Relaxed structures from a DFT study of Si on Ga's site next to a vacancy of Ga in InGaZnO4 (P2/m); Ga and Zn ordered in rows

They can include metastable forms, forms that only their symmetry keeps from distorting, and reference structures, such as a clean host or a free molecule. Many lattices were held, and may come from another functional. Learned potentials proposed many of the starting structures, and made any amorphous part.

A supercell with the defect (10 Ga, 12 In, 48 O, 1 Si and 12 Zn atoms, charge -2), relaxed in r2SCAN:
83
Lattice="1.6403 4.7527 -8.5799 1.5974 -6.6892 -8.6074 -9.9304 5.6838 -0.0275" pbc="T T T"
O -0.214 0.064 -16.915
O -5 2.794 -16.855
O -6.597 3.751 -14.893
O -2.051 0.818 -14.827
Zn -0.181 -0.078 -14.677
Ga -4.984 2.834 -14.612
O -3.426 -0.018 -12.792
O -6.677 5.664 -12.815
O 1.625 -2.858 -12.666
O -0.086 0.01 -12.687
O -4.99 2.794 -12.686
O -1.715 2.874 -12.552
In -0.099 -1.945 -11.689
In 1.598 0.929 -11.721
In -6.68 3.769 -11.668
In -1.686 0.951 -11.567
In -5.041 0.922 -11.497
In -3.326 3.811 -11.271
O -6.718 7.586 -10.723
O -0.038 -3.863 -10.626
O -1.758 -0.963 -10.622
O -5.145 4.745 -10.59
O -5.001 -1.061 -10.549
O 1.577 -0.952 -10.525
O -3.361 1.776 -10.544
O -6.734 1.878 -10.508
O 0.027 1.874 -10.523
O -1.543 4.883 -10.482
O -3.291 3.857 -8.76
Zn -6.635 7.607 -8.761
Zn -0.094 -3.843 -8.665
Ga -5.043 -1.018 -8.569
Zn -1.712 -0.993 -8.646
Ga -6.696 1.846 -8.555
Ga 0.017 1.872 -8.567
Ga -8.307 4.707 -8.608
O -5.115 0.851 -8.514
O -0.016 3.729 -8.463
Zn -4.963 4.808 -8.495
Ga -1.683 4.764 -8.469
O -4.952 6.756 -8.518
Zn -3.346 1.917 -8.442
O -6.7 3.734 -8.354
O -3.423 -1.987 -8.335
O 0.018 -1.902 -8.282
O -8.315 0.912 -8.257
O -1.555 0.93 -8.318
O -8.279 6.596 -8.346
O -1.541 4.811 -6.593
O -3.307 1.647 -6.458
O -5.062 -1.008 -6.443
O -6.685 1.829 -6.443
O -0.021 1.848 -6.417
O -8.363 4.696 -6.434
O -5.23 5.203 -6.381
O -0.021 -3.802 -6.302
O -1.662 -1.008 -6.341
Ga -8.326 0.901 -6.172
Ga -1.668 0.917 -6.16
O -6.408 7.619 -6.217
Ga -0.029 -1.927 -6.141
Zn -6.596 3.808 -6.096
Zn -8.237 6.626 -6.074
Zn -3.392 -1.929 -5.965
Zn -4.98 0.924 -5.951
Zn -0.057 3.797 -6.038
Si -5.045 6.713 -5.863
O -0.041 -1.885 -4.197
O -1.613 0.924 -4.211
O -6.611 3.771 -4.124
O -3.306 3.816 -4.093
O -8.202 6.689 -4.086
O -4.985 0.853 -3.987
In -3.289 1.927 -3.174
In -6.65 1.862 -3.053
In 0 1.911 -3.066
In -8.269 4.738 -3.138
In -4.936 4.714 -3.126
In -1.655 -0.935 -3.009
O 0.04 0.003 -2.045
O -4.972 2.848 -2.023
Ga -5.022 2.876 -0.15
Zn -9.918 5.665 -0.078

A supercell with the defect (10 Ga, 12 In, 48 O, 1 Si and 12 Zn atoms, charge -2), relaxed in HSE06:
83
Lattice="1.6403 4.7527 -8.5799 1.5974 -6.6892 -8.6074 -9.9304 5.6838 -0.0275" pbc="T T T"
O -0.222 0.068 -16.93
O -4.993 2.797 -16.883
O -6.581 3.756 -14.89
O -2.052 0.82 -14.81
Zn -0.179 -0.076 -14.67
Ga -4.981 2.84 -14.59
O -3.431 -0.02 -12.792
O -6.679 5.659 -12.809
O 1.626 -2.857 -12.652
O -0.082 0.008 -12.676
O -5.002 2.795 -12.676
O -1.712 2.875 -12.54
In -0.099 -1.946 -11.686
In 1.6 0.928 -11.721
In -6.681 3.769 -11.657
In -1.684 0.952 -11.566
In -5.043 0.923 -11.505
In -3.323 3.814 -11.271
O -6.713 7.58 -10.734
O -0.032 -3.863 -10.631
O -4.998 -1.053 -10.562
O -1.759 -0.96 -10.637
O -3.364 1.782 -10.562
O -5.136 4.747 -10.6
O 1.58 -0.952 -10.53
O -6.73 1.875 -10.515
O 0.029 1.873 -10.535
O -1.546 4.876 -10.483
Zn -6.633 7.603 -8.768
Zn -0.092 -3.841 -8.665
Zn -1.711 -0.99 -8.655
O -3.284 3.857 -8.749
Ga -5.047 -1.018 -8.583
Ga 1.618 -0.98 -8.588
Ga -6.697 1.843 -8.563
Ga 0.015 1.868 -8.582
O -5.125 0.845 -8.514
O -0.015 3.716 -8.474
Zn -4.962 4.812 -8.497
Ga -1.683 4.76 -8.468
O -4.943 6.764 -8.506
O -3.432 -1.985 -8.35
Zn -3.34 1.912 -8.445
O -6.712 3.728 -8.363
O -8.289 6.589 -8.355
O 0.02 -1.898 -8.29
O -8.308 0.913 -8.259
O -1.546 0.93 -8.335
O -1.507 4.828 -6.608
O -3.297 1.615 -6.465
O -5.071 -1.016 -6.436
O -6.688 1.83 -6.436
O -0.034 1.843 -6.407
O -8.374 4.694 -6.43
O -5.245 5.214 -6.379
O -0.008 -3.794 -6.296
O -1.652 -1.008 -6.33
Ga -8.319 0.903 -6.166
O -6.411 7.631 -6.207
Ga -0.027 -1.927 -6.127
Ga -1.665 0.911 -6.143
Zn -6.608 3.812 -6.089
Zn -8.248 6.622 -6.066
Zn -3.396 -1.923 -5.955
Zn -0.048 3.794 -6.028
Zn -4.98 0.919 -5.946
Si -5.05 6.721 -5.862
O -0.039 -1.887 -4.187
O -1.618 0.925 -4.198
O -6.614 3.774 -4.113
O -3.305 3.808 -4.068
O -8.208 6.685 -4.075
O -4.981 0.859 -3.976
In -3.289 1.926 -3.155
In -6.65 1.861 -3.061
In 0 1.911 -3.065
In -8.268 4.738 -3.129
In -4.937 4.715 -3.13
In -1.654 -0.936 -3.007
O 0.036 0.004 -2.057
O -4.98 2.852 -2.029
Ga -5.024 2.881 -0.163
Zn -9.916 5.663 -0.085

A supercell with the defect (10 Ga, 12 In, 48 O, 1 Si and 12 Zn atoms, charge -2), relaxed in PBEsol:
83
Lattice="1.6403 4.7527 -8.5799 1.5974 -6.6892 -8.6074 -9.9304 5.6838 -0.0275" pbc="T T T"
O -0.214 0.066 -16.915
O -4.997 2.793 -16.864
O -6.597 3.748 -14.901
O -2.019 0.832 -14.817
Zn -0.17 -0.08 -14.676
Ga -4.983 2.838 -14.607
O -3.421 -0.022 -12.816
O -6.679 5.659 -12.815
O 1.624 -2.856 -12.666
O -0.077 0.003 -12.69
O -4.989 2.808 -12.68
O -1.718 2.881 -12.55
In -0.1 -1.948 -11.683
In 1.599 0.927 -11.714
In -6.68 3.769 -11.655
In -1.689 0.948 -11.588
In -5.035 0.919 -11.525
In -3.328 3.812 -11.259
O -6.705 7.578 -10.716
O -0.034 -3.863 -10.617
O -4.998 -1.057 -10.56
O -1.76 -0.961 -10.627
O -5.146 4.768 -10.573
O 1.577 -0.954 -10.522
O -3.362 1.77 -10.546
O -6.726 1.874 -10.515
O 0.024 1.871 -10.528
O -1.542 4.883 -10.476
O -3.293 3.853 -8.772
Zn -6.628 7.604 -8.764
Zn -0.092 -3.842 -8.657
Zn -1.711 -0.988 -8.653
Ga -5.043 -1.015 -8.579
Ga -6.692 1.842 -8.563
Ga 0.016 1.871 -8.571
Ga -8.31 4.705 -8.605
O -5.11 0.852 -8.511
Zn -3.342 1.912 -8.451
O -0.012 3.727 -8.464
Zn -4.961 4.81 -8.49
Ga -1.684 4.761 -8.469
O -6.699 3.731 -8.355
O -4.949 6.771 -8.391
O -3.419 -1.977 -8.337
O 0.011 -1.901 -8.282
O -8.312 0.909 -8.258
O -1.556 0.929 -8.318
O -8.275 6.599 -8.343
O -1.541 4.809 -6.595
O -3.307 1.654 -6.468
O -5.06 -1.008 -6.444
O -6.678 1.828 -6.439
O -0.027 1.853 -6.415
O -8.366 4.699 -6.442
O -5.215 5.167 -6.38
O -0.018 -3.803 -6.309
O -1.665 -1.009 -6.336
Ga -8.32 0.9 -6.174
Ga -1.674 0.917 -6.155
O -6.426 7.623 -6.215
Ga -0.032 -1.927 -6.137
Zn -6.607 3.807 -6.1
Zn -8.247 6.627 -6.076
Zn -3.393 -1.923 -5.958
Zn -4.971 0.921 -5.954
Zn -0.055 3.8 -6.036
Si -5.038 6.711 -5.915
O -0.035 -1.89 -4.193
O -1.62 0.926 -4.205
O -6.616 3.773 -4.131
O -3.306 3.805 -4.09
O -8.21 6.685 -4.092
O -4.979 0.849 -3.989
In -3.293 1.927 -3.152
In -6.651 1.861 -3.086
In -0.001 1.911 -3.068
In -8.268 4.738 -3.131
In -4.938 4.717 -3.135
In -1.654 -0.937 -3.009
O 0.039 0.003 -2.042
O -5 2.843 -2.012
Ga -5.024 2.884 -0.14
Zn -9.915 5.662 -0.077

A supercell with the defect (10 Ga, 12 In, 48 O, 1 Si and 12 Zn atoms, charge -2), relaxed in RPBE:
83
Lattice="1.6403 4.7527 -8.5799 1.5974 -6.6892 -8.6074 -9.9304 5.6838 -0.0275" pbc="T T T"
O -0.207 0.057 -16.905
O -4.996 2.794 -16.849
O -6.61 3.746 -14.899
O -2.018 0.833 -14.821
Zn -0.183 -0.105 -14.682
Ga -4.98 2.837 -14.615
O -3.418 -0.015 -12.817
O -6.675 5.664 -12.817
O 1.627 -2.856 -12.683
O -0.08 0.01 -12.696
O -4.978 2.807 -12.686
O -1.722 2.885 -12.546
In -0.107 -1.951 -11.714
In 1.598 0.927 -11.714
In -6.679 3.769 -11.668
In -1.69 0.948 -11.582
In -5.033 0.918 -11.521
In -3.328 3.813 -11.25
O -6.707 7.583 -10.713
O -0.047 -3.857 -10.636
O -4.996 -1.067 -10.557
O -1.759 -0.974 -10.632
O -5.159 4.769 -10.569
O 1.571 -0.959 -10.53
O -3.362 1.76 -10.537
O -6.729 1.875 -10.515
O 0.024 1.872 -10.516
O -1.535 4.904 -10.478
O -3.298 3.852 -8.803
Zn -6.629 7.602 -8.757
Zn -0.096 -3.844 -8.676
Zn -1.712 -0.991 -8.655
Ga -5.036 -1.018 -8.581
Ga -6.689 1.843 -8.563
Ga 0.011 1.872 -8.56
Ga -8.307 4.701 -8.615
O -5.098 0.856 -8.504
O -0.023 3.738 -8.451
Zn -4.955 4.807 -8.478
Ga -1.697 4.762 -8.466
Zn -3.35 1.927 -8.431
O -6.689 3.735 -8.36
O -4.943 6.767 -8.4
O -3.414 -1.983 -8.332
O 0.013 -1.905 -8.285
O -8.316 0.916 -8.27
O -1.575 0.934 -8.322
O -8.277 6.593 -8.347
O -1.653 4.75 -6.571
O -5.053 -0.997 -6.443
O -6.678 1.827 -6.44
O -3.296 1.755 -6.419
O -0.022 1.852 -6.417
O -8.353 4.687 -6.431
O -5.149 5.152 -6.358
O -0.033 -3.814 -6.3
O -1.667 -0.998 -6.338
Ga -8.325 0.902 -6.173
Ga -1.681 0.934 -6.158
O -6.409 7.605 -6.226
Ga -0.032 -1.93 -6.139
Zn -6.574 3.805 -6.108
Zn -0.088 3.811 -6.056
Zn -8.235 6.625 -6.083
Zn -3.387 -1.926 -5.955
Zn -4.956 0.937 -5.967
Si -5.021 6.704 -5.91
O -0.041 -1.888 -4.193
O -1.609 0.92 -4.212
O -3.31 3.813 -4.162
O -6.613 3.768 -4.138
O -8.204 6.69 -4.097
O -4.985 0.837 -3.998
In -3.294 1.932 -3.2
In -4.931 4.714 -3.156
In -6.648 1.86 -3.081
In 0 1.912 -3.072
In -8.267 4.738 -3.142
In -1.657 -0.934 -3.001
O 0.046 0.004 -2.036
O -4.98 2.843 -2.02
Ga -5.016 2.879 -0.144
Zn -9.915 5.665 -0.072
